Relaxed surfaces of WNb3 (Pmma)

Miller indices refer to the conventional cell with roughly a = 4.6 Å, b = 4.6 Å, c = 6.5 Å. A slab's termination, or an adsorbate's site, needn't be the most stable one. Unless it was free, the lattice is the bulk crystal's, which may come from another functional.

A (100) slab (18 Nb and 6 W atoms), relaxed in r2SCAN:
24
Lattice="4.6017 0 0 0 6.551 0 0 0 26.2858" pbc="T T F"
Nb 2.301 2.407 7.415
Nb 0 4.119 7.437
Nb 2.301 5.778 7.408
W 0 0.795 7.585
Nb 2.301 0.798 9.697
Nb 0 2.443 9.7
Nb 2.301 4.113 9.654
W 0 5.747 9.689
W 0 0.784 12.011
Nb 2.301 2.43 12.006
Nb 0 4.114 11.993
Nb 2.301 5.749 11.995
Nb 2.301 0.802 14.291
Nb 0 2.437 14.293
Nb 2.301 4.121 14.28
W 0 5.767 14.274
W 0 0.804 16.597
Nb 2.301 2.438 16.632
Nb 0 4.108 16.586
Nb 2.301 5.753 16.588
W 0 5.756 18.701
Nb 0 2.432 18.849
Nb 2.301 0.773 18.878
Nb 2.301 4.144 18.871

A (010) slab (18 Nb and 6 W atoms), relaxed in r2SCAN with the first 8 atoms held:
24
Lattice="4.6023 0 0 0 6.551 0 0 0 26.2843" pbc="T T F"
W 1.151 0.788 11.992
Nb 3.452 2.434 11.992
Nb 1.151 4.117 11.992
W 3.452 5.763 11.992
Nb 3.452 0.796 14.293
Nb 1.151 2.428 14.293
Nb 3.452 4.123 14.293
Nb 1.151 5.755 14.293
Nb 3.452 2.39 7.365
Nb 1.151 4.161 7.365
W 1.151 0.76 7.527
W 3.452 5.791 7.527
Nb 3.452 0.811 9.694
Nb 1.151 2.444 9.661
Nb 3.452 4.107 9.661
Nb 1.151 5.741 9.694
W 1.151 0.792 16.612
Nb 3.452 2.438 16.601
Nb 1.151 4.113 16.601
W 3.452 5.759 16.612
Nb 3.452 0.803 18.838
Nb 1.151 2.434 18.82
Nb 3.452 4.117 18.82
Nb 1.151 5.749 18.838

A (001) slab (12 Nb and 4 W atoms), relaxed in r2SCAN:
16
Lattice="4.6023 0 0 0 4.6017 0 0 0 26.1991" pbc="T T F"
Nb 3.452 0 7.549
Nb 1.151 2.301 7.541
W 1.151 0 9.023
Nb 3.452 2.301 9.008
W 3.452 0 10.621
Nb 1.151 2.301 10.622
Nb 1.151 0 12.299
Nb 3.452 2.301 12.295
Nb 3.452 0 13.9
Nb 1.151 2.301 13.904
W 1.151 0 15.579
Nb 3.452 2.301 15.577
W 3.452 0 17.176
Nb 1.151 2.301 17.191
Nb 1.151 0 18.65
Nb 3.452 2.301 18.658

A (112) slab (30 Nb and 10 W atoms), relaxed in r2SCAN:
40
Lattice="6.5082 0 0 0.0008 9.2343 0 0 0 24.0581" pbc="T T F"
Nb 0.77 2.311 7.442
Nb 4.098 2.295 7.447
Nb 0.81 6.976 7.442
Nb 2.469 9.216 7.434
Nb 2.432 4.691 7.451
Nb 5.703 4.675 7.459
W 4.06 6.983 7.599
W 5.652 9.225 7.587
Nb 0.813 0.012 9.705
Nb 4.06 0.033 9.732
Nb 2.435 2.363 9.706
Nb 5.692 2.371 9.726
W 0.813 4.67 9.709
Nb 4.063 4.651 9.721
W 2.435 6.935 9.704
Nb 5.697 6.924 9.727
Nb 2.435 0.069 12.04
Nb 5.7 0.07 12.043
Nb 0.818 2.376 12.041
W 4.064 2.382 12.047
Nb 2.436 4.625 12.017
W 5.698 4.619 12.011
Nb 0.818 6.932 12.018
Nb 4.061 6.931 12.015
Nb 4.065 0.078 14.331
W 2.441 2.331 14.349
Nb 5.699 2.35 14.337
Nb 4.07 4.63 14.332
Nb 5.702 6.969 14.326
W 0.819 0.066 14.354
Nb 0.819 4.639 14.352
Nb 2.44 6.989 14.353
W 5.702 0.019 16.459
W 4.11 7.01 16.471
Nb 2.444 0.025 16.616
Nb 0.822 2.311 16.607
Nb 4.059 2.327 16.599
Nb 2.484 4.69 16.616
Nb 5.664 4.707 16.611
Nb 0.786 7.02 16.624

A (101) slab (18 Nb and 6 W atoms), relaxed in r2SCAN:
24
Lattice="4.6017 0 0 0 8.0061 0 0 0 25.1621" pbc="T T F"
Nb 2.301 4.107 7.683
Nb 0 7.965 7.677
Nb 2.301 1.427 8.395
W 0 5.347 8.508
Nb 2.301 6.726 9.173
W 0 2.724 9.279
Nb 0 0.078 10.285
Nb 2.301 4.028 10.261
Nb 2.301 1.397 11.17
Nb 0 5.384 11.169
W 0 2.695 12.085
Nb 2.301 6.759 12.128
Nb 2.301 4.031 13.034
W 0 0.089 13.077
Nb 2.301 1.387 13.992
Nb 0 5.406 13.993
Nb 0 2.706 14.878
Nb 2.301 6.762 14.901
W 0 0.06 15.884
Nb 2.301 4.064 15.99
W 0 5.443 16.654
Nb 2.301 1.356 16.767
Nb 0 2.825 17.485
Nb 2.301 6.683 17.479

A (011) slab (18 Nb and 6 W atoms), relaxed in r2SCAN:
24
Lattice="4.6023 0 0 0 8.0057 0 0 0 25.1614" pbc="T T F"
Nb 3.452 0.755 7.685
Nb 1.151 4.468 7.66
Nb 1.151 7.33 8.387
W 3.452 3.253 8.516
W 1.151 1.963 9.246
Nb 3.452 5.946 9.196
Nb 3.452 0.625 10.268
Nb 1.151 4.612 10.273
Nb 3.452 3.312 11.187
Nb 1.151 7.269 11.157
Nb 1.151 1.984 12.111
W 3.452 5.928 12.11
Nb 3.452 0.591 13.051
W 1.151 4.652 13.052
Nb 3.452 3.311 14.004
Nb 1.151 7.268 13.975
Nb 1.151 1.949 14.894
Nb 3.452 5.968 14.888
W 3.452 0.612 15.915
Nb 1.151 4.635 15.965
W 1.151 7.327 16.645
Nb 3.452 3.25 16.775
Nb 1.151 1.819 17.477
Nb 3.452 6.113 17.502

A (201) slab (30 Nb and 10 W atoms), relaxed in r2SCAN with the first 14 atoms held:
40
Lattice="4.6017 0 0 0 13.8869 0 0 0 25.6336" pbc="T T F"
Nb 2.301 6.565 11.171
Nb 0 13.514 11.173
Nb 2.301 1.221 11.732
Nb 0 8.159 11.73
W 0 2.768 12.276
Nb 2.301 9.704 12.273
Nb 2.301 4.263 12.801
W 0 11.198 12.798
Nb 0 5.808 13.344
Nb 2.301 12.746 13.342
Nb 0 0.452 13.901
Nb 2.301 7.401 13.903
Nb 2.301 1.998 14.444
W 0 8.949 14.447
Nb 2.301 2.943 7.621
W 0 4.386 8.132
Nb 2.301 11.296 8.191
Nb 2.301 5.822 8.48
W 0 12.744 8.657
Nb 2.301 0.339 8.985
Nb 0 7.418 9.015
Nb 0 1.988 9.45
Nb 2.301 8.895 9.57
Nb 2.301 3.515 10.136
W 0 10.47 10.079
W 0 5.042 10.629
Nb 2.301 11.966 10.679
W 0 3.499 14.935
Nb 2.301 10.445 14.974
Nb 0 11.995 15.46
Nb 2.301 5.046 15.649
Nb 0 6.681 16.078
Nb 2.301 13.532 16.186
W 0 1.248 16.512
Nb 2.301 8.136 16.633
W 0 9.71 16.984
Nb 2.301 2.597 17.101
Nb 0 4.177 17.403
Nb 2.301 11.073 17.62
Nb 0 12.746 17.93

A (021) slab (30 Nb and 10 W atoms), relaxed in r2SCAN with the first 14 atoms held:
40
Lattice="4.6023 0 0 0 13.8867 0 0 0 25.6363" pbc="T T F"
Nb 1.151 6.177 11.172
Nb 3.452 13.115 11.174
Nb 3.452 4.578 11.734
Nb 1.151 11.527 11.732
Nb 1.151 3.039 12.274
W 3.452 9.974 12.277
Nb 3.452 1.536 12.802
W 1.151 8.488 12.799
Nb 3.452 6.934 13.345
Nb 1.151 13.883 13.343
Nb 1.151 5.346 13.903
Nb 3.452 12.284 13.905
W 3.452 3.793 14.448
Nb 1.151 10.744 14.445
Nb 1.151 9.722 7.615
W 3.452 8.297 8.126
Nb 1.151 1.536 8.238
Nb 3.452 13.864 8.539
W 1.151 6.941 8.585
Nb 3.452 5.339 8.937
Nb 1.151 12.411 9.043
Nb 1.151 3.87 9.547
Nb 3.452 10.734 9.475
W 3.452 2.28 10.038
Nb 1.151 9.226 10.149
W 1.151 0.781 10.67
Nb 3.452 7.686 10.652
Nb 3.452 9.234 14.941
W 1.151 2.309 14.993
Nb 3.452 0.749 15.483
Nb 1.151 7.704 15.607
Nb 3.452 6.076 16.047
Nb 1.151 13.085 16.196
Nb 1.151 4.623 16.574
W 3.452 11.496 16.555
W 1.151 10.13 16.991
Nb 3.452 3.049 17.099
Nb 3.452 8.684 17.471
Nb 1.151 1.616 17.595
Nb 3.452 13.865 17.95

A (102) slab (24 Nb and 8 W atoms), relaxed in r2SCAN:
32
Lattice="4.6017 0 0 0 11.2979 0 0 0 25.4176" pbc="T T F"
Nb 2.301 10.909 7.636
Nb 2.301 2.308 7.662
W 0 0.498 8.816
Nb 0 6 8.769
Nb 0 8.893 8.829
W 0 3.226 8.854
Nb 2.301 4.301 9.95
Nb 2.301 7.123 9.98
Nb 2.301 1.4 10.106
Nb 2.301 9.918 10.05
Nb 0 2.422 11.394
Nb 0 5.284 11.386
W 0 8.037 11.364
W 0 10.816 11.369
Nb 2.301 0.512 12.709
Nb 2.301 3.385 12.708
Nb 2.301 6.205 12.725
Nb 2.301 8.989 12.692
Nb 0 1.474 14.023
W 0 4.378 14.049
Nb 0 9.911 14.031
W 0 7.157 14.054
Nb 2.301 2.497 15.311
Nb 2.301 5.277 15.367
Nb 2.301 8.071 15.438
Nb 2.301 10.894 15.467
W 0 0.67 16.564
W 0 3.398 16.601
Nb 0 6.301 16.588
Nb 0 9.194 16.648
Nb 2.301 1.589 17.756
Nb 2.301 4.285 17.782

A (312) slab (48 Nb and 16 W atoms), relaxed in r2SCAN:
64
Lattice="9.2343 0 0 0.0611 11.2967 0 0 0 24.1153" pbc="T T F"
Nb 9.166 2.159 7.522
Nb 4.745 2.255 7.539
Nb 4.644 5.055 7.506
Nb 9.25 7.92 7.523
Nb 4.533 10.67 7.535
Nb 9.237 4.928 7.555
W 4.627 7.818 7.698
W 0.107 10.756 7.695
Nb 6.897 0.465 8.679
Nb 2.284 3.247 8.666
Nb 2.325 6.08 8.679
Nb 6.938 6.063 8.689
Nb 2.35 8.927 8.695
Nb 6.925 8.89 8.697
W 2.284 0.428 8.795
W 6.956 3.268 8.784
Nb 4.595 1.371 10.05
Nb 4.637 4.201 10.034
Nb 9.234 6.986 10.014
Nb 4.636 9.836 10.044
Nb 9.269 9.857 10.049
Nb 0.01 1.398 10.067
W 9.229 4.164 10.062
W 4.654 7.01 10.055
Nb 2.291 2.323 11.426
Nb 6.94 2.331 11.428
Nb 2.311 5.123 11.393
Nb 6.944 5.159 11.421
W 6.929 7.938 11.4
Nb 2.341 7.966 11.405
W 2.375 10.809 11.415
Nb 6.936 10.772 11.419
Nb 0.007 0.488 12.696
W 4.568 0.451 12.7
Nb 4.602 3.294 12.711
W 9.247 3.322 12.716
Nb 4.631 6.137 12.723
Nb 9.233 6.101 12.694
Nb 4.651 8.936 12.689
Nb 9.237 8.929 12.687
Nb 6.933 9.862 14.048
Nb 2.307 1.423 14.071
Nb 6.908 1.402 14.066
W 2.289 4.249 14.06
Nb 6.943 4.273 14.101
Nb 2.305 7.058 14.081
W 6.948 7.095 14.053
Nb 2.347 9.889 14.066
W 9.221 7.991 15.331
W 4.658 10.831 15.321
Nb 4.592 2.333 15.42
Nb 0.018 2.37 15.418
Nb 4.617 5.18 15.436
Nb 9.239 5.196 15.426
Nb 4.658 8.013 15.449
Nb 9.28 10.795 15.436
W 6.835 0.503 16.421
W 2.316 3.441 16.417
Nb 2.41 0.59 16.58
Nb 6.926 3.339 16.592
Nb 2.299 6.205 16.609
Nb 6.94 6.331 16.561
Nb 2.197 9.004 16.576
Nb 7.011 9.1 16.593

A (012) slab (24 Nb and 8 W atoms), relaxed in r2SCAN:
32
Lattice="4.6023 0 0 0 11.2969 0 0 0 24.1569" pbc="T T F"
Nb 3.452 1.634 7.525
Nb 3.452 7.142 7.548
Nb 3.452 9.954 7.545
W 3.452 4.263 7.7
Nb 1.151 0.488 8.682
Nb 1.151 6.079 8.729
Nb 1.151 8.872 8.712
W 1.151 3.29 8.766
Nb 3.452 2.336 10.083
Nb 3.452 5.185 10.061
W 3.452 7.981 10.067
Nb 3.452 10.799 10.063
Nb 1.151 1.357 11.446
Nb 1.151 4.249 11.43
W 1.151 7.079 11.403
Nb 1.151 9.839 11.441
Nb 3.452 3.199 12.727
Nb 3.452 6.091 12.711
Nb 3.452 8.906 12.716
W 3.452 0.369 12.754
Nb 1.151 2.263 14.096
Nb 1.151 5.112 14.074
Nb 1.151 7.946 14.094
W 1.151 10.764 14.09
Nb 3.452 1.369 15.428
W 3.452 4.158 15.391
Nb 3.452 9.873 15.445
Nb 3.452 6.96 15.475
W 1.151 3.185 16.457
Nb 1.151 0.306 16.609
Nb 1.151 5.814 16.632
Nb 1.151 8.791 16.612

A (111) slab (24 Nb and 8 W atoms), relaxed in r2SCAN:
32
Lattice="6.5082 0 0 3.2545 7.3147 0 0 0 25.6887" pbc="T T F"
Nb 7.367 4.115 7.608
W 4.017 4.013 7.76
Nb 2.426 1.967 8.114
Nb 5.71 1.953 8.113
Nb 4.037 7.043 8.768
Nb 7.35 7.085 8.793
W 2.424 4.801 9.593
Nb 5.707 4.821 9.569
W 7.311 2.639 10.311
Nb 4.072 2.625 10.35
Nb 2.437 0.464 11.022
Nb 5.694 0.453 11.019
Nb 4.071 5.552 11.737
Nb 7.315 5.559 11.751
Nb 2.434 3.34 12.502
W 5.697 3.324 12.496
Nb 0.818 1.156 13.187
W 4.063 1.172 13.193
Nb 5.699 6.252 13.938
Nb 8.944 6.259 13.951
Nb 4.066 4.043 14.67
Nb 7.324 4.032 14.666
Nb 5.688 1.87 15.338
W 2.449 1.857 15.377
W 4.083 7.01 16.096
Nb 7.308 6.989 16.12
Nb 5.665 4.726 16.895
Nb 2.47 4.768 16.921
Nb 4.05 2.543 17.575
Nb 7.334 2.529 17.575
W 5.743 0.483 17.928
Nb 2.393 0.38 18.08
